Relaxed surfaces of GaAlCu6 (Pmm2)

Miller indices refer to the conventional cell with roughly a = 5.2 Å, b = 4.2 Å, c = 4.4 Å. A slab's termination, or an adsorbate's site, needn't be the most stable one. Unless it was free, the lattice is the bulk crystal's, which may come from another functional.

A (001) slab (2 Al, 12 Cu and 2 Ga atoms), relaxed in RPBE with the first 8 atoms held:
16
Lattice="4.2989 0 0 0 5.2733 0 0 0 21.7889" pbc="T T F"
Ga 0 0 5.864
Cu 0 2.637 5.913
Cu 2.149 1.312 6.557
Cu 2.149 3.961 6.557
Cu 0 1.33 8.115
Cu 0 3.943 8.115
Cu 2.149 0 8.882
Al 2.149 2.637 8.883
Ga 0 0 10.431
Cu 0 2.637 10.44
Cu 2.149 1.321 11.14
Cu 2.149 3.952 11.14
Cu 0 1.326 12.784
Cu 0 3.947 12.784
Al 2.149 2.637 13.349
Cu 2.149 0 13.363

A (001) slab (2 Al, 12 Cu and 2 Ga atoms), relaxed in RPBE with the first 8 atoms held:
16
Lattice="4.2989 0 0 0 5.2733 0 0 0 21.7889" pbc="T T F"
Cu 2.149 0 5.895
Al 2.149 2.637 5.906
Cu 0 1.328 6.503
Cu 0 3.945 6.503
Cu 2.149 1.322 8.098
Cu 2.149 3.951 8.098
Ga 0 0 8.874
Cu 0 2.637 8.883
Cu 2.149 0 10.433
Al 2.149 2.637 10.411
Cu 0 1.33 11.134
Cu 0 3.944 11.134
Cu 2.149 1.315 12.729
Cu 2.149 3.959 12.729
Cu 0 2.637 13.348
Ga 0 0 13.401

A (001) slab with H added as an adsorbate (4 Al, 24 Cu, 4 Ga and 1 H atoms), relaxed in RPBE with the first 16 atoms held:
33
Lattice="4.2989 5.2733 0 -4.2989 5.2733 0 0 0 21.7889" pbc="T T F"
Al -2.149 2.637 5.906
Al 2.149 2.637 5.906
Cu -2.149 5.273 5.895
Cu 2.149 5.273 5.895
Cu 0 1.328 6.503
Cu 0 3.945 6.503
Cu 0 6.601 6.503
Cu 0 9.218 6.503
Cu -2.149 3.951 8.098
Cu 2.149 3.951 8.098
Cu -2.149 6.596 8.098
Cu 2.149 6.596 8.098
Ga 0 0 8.874
Cu 0 2.637 8.883
Ga 0 5.273 8.874
Cu 0 7.91 8.883
Al 2.147 2.637 10.422
Al 2.145 7.91 10.406
Cu -2.149 5.258 10.477
Cu 2.15 5.288 10.477
Cu -0.005 1.337 11.118
Cu -0.005 3.937 11.118
Cu -0.001 6.61 11.128
Cu -0.001 9.21 11.128
Cu 2.094 3.953 12.743
Cu -2.205 6.593 12.743
Cu -2.182 3.953 12.792
Cu 2.117 6.593 12.792
Cu -0.073 7.91 13.343
Cu -0.051 2.637 13.373
Ga -0.035 5.293 13.374
Ga 4.263 5.254 13.374
H -1.762 2.637 13.857

A (001) slab with H added as an adsorbate (4 Al, 24 Cu, 4 Ga and 1 H atoms), relaxed in RPBE with the first 16 atoms held:
33
Lattice="4.2989 5.2733 0 -4.2989 5.2733 0 0 0 21.7889" pbc="T T F"
Ga 0 0 5.864
Cu 0 2.637 5.913
Ga 0 5.273 5.864
Cu 0 7.91 5.913
Cu -2.149 3.961 6.557
Cu 2.149 3.961 6.557
Cu -2.149 6.585 6.557
Cu 2.149 6.585 6.557
Cu 0 1.33 8.115
Cu 0 3.943 8.115
Cu 0 6.603 8.115
Cu 0 9.216 8.115
Al -2.149 2.637 8.883
Al 2.149 2.637 8.883
Cu -2.149 5.273 8.882
Cu 2.149 5.273 8.882
Ga -4.294 5.273 10.438
Ga 0.001 5.273 10.422
Cu -0.003 2.651 10.478
Cu -0.003 7.895 10.478
Cu -2.146 3.961 11.122
Cu 2.15 3.96 11.133
Cu -2.146 6.586 11.122
Cu 2.15 6.586 11.133
Cu 0.066 1.323 12.794
Cu 0.066 9.224 12.794
Cu 0.049 3.94 12.85
Cu 0.049 6.607 12.85
Al -2.098 2.624 13.318
Al -2.098 7.923 13.318
Cu -2.086 5.273 13.377
Cu 2.231 5.273 13.353
H -0.39 5.273 13.877

A (001) slab with H added as an adsorbate (4 Al, 24 Cu, 4 Ga and 1 H atoms), relaxed in RPBE with the first 16 atoms held:
33
Lattice="4.2989 5.2733 0 -4.2989 5.2733 0 0 0 21.7889" pbc="T T F"
Al -2.149 2.637 5.906
Al 2.149 2.637 5.906
Cu -2.149 5.273 5.895
Cu 2.149 5.273 5.895
Cu 0 1.328 6.503
Cu 0 3.945 6.503
Cu 0 6.601 6.503
Cu 0 9.218 6.503
Cu -2.149 3.951 8.098
Cu 2.149 3.951 8.098
Cu -2.149 6.596 8.098
Cu 2.149 6.596 8.098
Ga 0 0 8.874
Cu 0 2.637 8.883
Ga 0 5.273 8.874
Cu 0 7.91 8.883
Al -2.149 2.637 10.418
Al 2.149 2.637 10.405
Cu -2.149 5.286 10.477
Cu 2.149 5.26 10.477
Cu 0 1.338 11.125
Cu 0 3.935 11.125
Cu 0 6.611 11.125
Cu 0 9.209 11.125
Cu -2.149 3.938 12.748
Cu 2.149 6.608 12.748
Cu 2.149 3.976 12.775
Cu -2.149 6.571 12.775
Ga 0 0 13.372
Cu 0.031 2.637 13.364
Ga 0 5.273 13.372
Cu -0.031 7.91 13.364
H 2.149 2.637 13.841

A (001) slab with H added as an adsorbate (4 Al, 24 Cu, 4 Ga and 1 H atoms), relaxed in RPBE with the first 16 atoms held:
33
Lattice="4.2989 5.2733 0 -4.2989 5.2733 0 0 0 21.7889" pbc="T T F"
Ga 0 0 5.864
Cu 0 2.637 5.913
Ga 0 5.273 5.864
Cu 0 7.91 5.913
Cu -2.149 3.961 6.557
Cu 2.149 3.961 6.557
Cu -2.149 6.585 6.557
Cu 2.149 6.585 6.557
Cu 0 1.33 8.115
Cu 0 3.943 8.115
Cu 0 6.603 8.115
Cu 0 9.216 8.115
Al -2.149 2.637 8.883
Al 2.149 2.637 8.883
Cu -2.149 5.273 8.882
Cu 2.149 5.273 8.882
Ga 0 0 10.411
Cu 0.005 2.637 10.415
Ga 0 5.273 10.411
Cu -0.005 7.91 10.415
Cu -2.149 3.946 11.114
Cu 2.149 6.6 11.114
Cu 2.149 3.923 11.244
Cu -2.149 6.623 11.244
Cu 0.005 1.332 12.738
Cu 0.005 3.941 12.738
Cu -0.005 6.606 12.738
Cu -0.005 9.214 12.738
Cu -2.149 5.222 13.345
Cu 2.149 5.325 13.345
Al -2.149 2.637 13.361
Al 2.149 2.637 13.655
H 2.149 2.637 15.273

A (001) slab with CH3 added as an adsorbate (4 Al, 1 C, 24 Cu, 4 Ga and 3 H atoms), relaxed in RPBE with the first 16 atoms held:
36
Lattice="4.2989 5.2733 0 -4.2989 5.2733 0 0 0 21.7889" pbc="T T F"
Ga 0 0 5.864
Cu 0 2.637 5.913
Ga 0 5.273 5.864
Cu 0 7.91 5.913
Cu -2.149 3.961 6.557
Cu 2.149 3.961 6.557
Cu -2.149 6.585 6.557
Cu 2.149 6.585 6.557
Cu 0 1.33 8.115
Cu 0 3.943 8.115
Cu 0 6.603 8.115
Cu 0 9.216 8.115
Al -2.149 2.637 8.883
Al 2.149 2.637 8.883
Cu -2.149 5.273 8.882
Cu 2.149 5.273 8.882
Cu -0.004 2.634 10.415
Ga 0 5.27 10.416
Cu 0.004 7.907 10.415
Ga 0 10.543 10.416
Cu 2.149 3.946 11.11
Cu -2.149 6.597 11.109
Cu -2.149 3.916 11.239
Cu 2.149 6.626 11.241
Cu -0.015 1.33 12.741
Cu -0.016 3.929 12.742
Cu 0.015 6.604 12.741
Cu 0.016 9.202 12.742
Cu 2.149 5.211 13.327
Cu -2.149 5.322 13.327
Al -2.149 7.904 13.348
Al 2.149 7.902 13.733
C 2.149 7.876 15.749
H -1.255 3.11 16.139
H 2.147 6.843 16.131
H 1.256 8.387 16.139

A (001) slab (4 Al, 24 Cu and 4 Ga atoms), relaxed in RPBE with the first 16 atoms held:
32
Lattice="4.2989 5.2733 0 -4.2989 5.2733 0 0 0 21.7889" pbc="T T F"
Ga 0 0 5.864
Cu 0 2.637 5.913
Ga 0 5.273 5.864
Cu 0 7.91 5.913
Cu -2.149 3.961 6.557
Cu 2.149 3.961 6.557
Cu -2.149 6.585 6.557
Cu 2.149 6.585 6.557
Cu 0 1.33 8.115
Cu 0 3.943 8.115
Cu 0 6.603 8.115
Cu 0 9.216 8.115
Al -2.149 2.637 8.883
Al 2.149 2.637 8.883
Cu -2.149 5.273 8.882
Cu 2.149 5.273 8.882
Ga 0 -0.001 10.431
Cu 0 2.636 10.444
Ga 0 5.272 10.431
Cu 0 7.909 10.444
Cu 2.149 3.952 11.149
Cu -2.149 6.593 11.148
Cu -2.149 3.951 11.153
Cu 2.149 6.594 11.152
Cu -0.001 1.327 12.789
Cu -0.001 3.944 12.789
Cu 0.001 6.6 12.789
Cu 0.001 9.217 12.789
Cu -2.149 5.273 13.377
Cu 2.149 5.271 13.377
Al -2.149 7.909 13.364
Al 2.149 7.909 13.373
